Relaxed structures: Ru(0001) on CaMoO4(001) (scheelite structure)

The metal film is strained to fit the substrate, and the learned potential PET-MAD placed it. DFT then relaxed the substrate's upper half and the film's two nearest planes, with the rest of the film rigid.

The substrate's slab alone (12 Ca, 12 Mo and 48 O atoms), relaxed in r2SCAN+rVV10:
72
Lattice="5.202 5.202 0 -10.404 5.202 0 0 0 29.8829" pbc="T T F"
O -0.864 1.443 5.5
O -4.335 3.759 5.501
O 0.867 3.76 5.501
O -6.066 6.645 5.5
O -0.864 6.645 5.5
O -4.335 8.961 5.501
Mo -5.2 2.601 6.484
Mo 0.002 2.601 6.484
Ca -7.802 5.202 6.517
Ca -2.599 5.202 6.517
Ca 2.602 5.202 6.517
Mo -5.2 7.803 6.484
O 1.293 1.712 7.385
O -6.492 3.489 7.385
O -1.29 3.489 7.385
O -3.909 6.914 7.385
O 1.293 6.915 7.385
O -6.492 8.691 7.385
O -1.25 0.84 8.303
O -3.95 4.361 8.304
O 1.252 4.361 8.304
O -6.452 6.042 8.303
O -1.25 6.042 8.303
O -3.95 9.563 8.304
Ca -2.6 2.601 9.239
Ca 2.602 2.601 9.239
Ca -2.6 7.803 9.239
Mo 0.001 -0.001 9.254
Mo -5.201 5.202 9.254
Mo 0.001 5.201 9.254
O 0.794 1.262 10.218
O -5.996 3.94 10.218
O -0.794 3.94 10.218
O -4.408 6.464 10.218
O 0.794 6.464 10.218
O -5.996 9.142 10.218
O -1.8 1.24 11.126
O -3.403 3.962 11.125
O 1.799 3.962 11.125
O -7.002 6.442 11.126
O -1.8 6.442 11.126
O -3.403 9.164 11.125
Ca -5.201 2.601 12.098
Ca 0.001 2.601 12.098
Mo -7.803 5.202 12.104
Mo -2.6 5.202 12.104
Mo 2.602 5.201 12.104
Ca -5.201 7.803 12.098
O -6.55 4.347 13.044
O -1.348 4.347 13.044
O 3.854 4.347 13.044
O -9.054 6.056 13.045
O -3.852 6.056 13.045
O 1.35 6.056 13.045
O -1.313 1.703 13.953
O -3.886 3.498 13.951
O 1.316 3.498 13.951
O -6.515 6.905 13.953
O -1.313 6.905 13.953
O -3.886 8.7 13.951
Ca 0.001 0 14.825
Ca -5.201 5.202 14.825
Ca 0.001 5.202 14.825
Mo -2.6 2.601 14.852
Mo 2.602 2.601 14.852
Mo -2.6 7.803 14.852
O -6.932 3.753 15.838
O -1.73 3.753 15.838
O 3.472 3.753 15.838
O -8.673 6.653 15.838
O -3.471 6.653 15.838
O 1.731 6.653 15.838

The strained film alone (52 Ru atoms), relaxed in r2SCAN+rVV10:
52
Lattice="5.202 5.202 0 -10.404 5.202 0 0 0 29.8829" pbc="T T F"
Ru -3.339 1.872 18.151
Ru -0.538 2.272 18.151
Ru 2.263 2.672 18.151
Ru -4.939 3.872 18.151
Ru -2.138 4.272 18.151
Ru 0.663 4.673 18.151
Ru 3.464 5.073 18.151
Ru -9.341 5.473 18.151
Ru -6.54 5.873 18.151
Ru -3.739 6.273 18.151
Ru -0.938 6.673 18.151
Ru -5.34 8.274 18.151
Ru -2.539 8.674 18.151
Ru -1.842 1.389 20.209
Ru 0.96 1.789 20.209
Ru -3.442 3.389 20.209
Ru -0.641 3.79 20.209
Ru 2.16 4.19 20.209
Ru -7.844 4.99 20.209
Ru -5.043 5.39 20.209
Ru -2.242 5.79 20.209
Ru 0.559 6.19 20.209
Ru -6.643 7.391 20.209
Ru -3.842 7.791 20.209
Ru -1.041 8.191 20.209
Ru -5.443 9.792 20.209
Ru -3.325 1.862 22.342
Ru -0.524 2.263 22.342
Ru 2.277 2.663 22.342
Ru -4.925 3.863 22.342
Ru -2.124 4.263 22.342
Ru 0.677 4.664 22.342
Ru 3.478 5.064 22.342
Ru -9.327 5.464 22.342
Ru -6.526 5.864 22.342
Ru -3.725 6.264 22.342
Ru -0.924 6.664 22.342
Ru -5.326 8.265 22.342
Ru -2.525 8.665 22.342
Ru -1.858 1.329 24.47
Ru 0.943 1.729 24.47
Ru -3.458 3.33 24.47
Ru -0.657 3.73 24.47
Ru 2.144 4.13 24.47
Ru -7.86 4.93 24.47
Ru -5.059 5.33 24.47
Ru -2.258 5.731 24.47
Ru 0.543 6.131 24.47
Ru -6.659 7.331 24.47
Ru -3.858 7.731 24.47
Ru -1.057 8.132 24.47
Ru -5.459 9.732 24.47
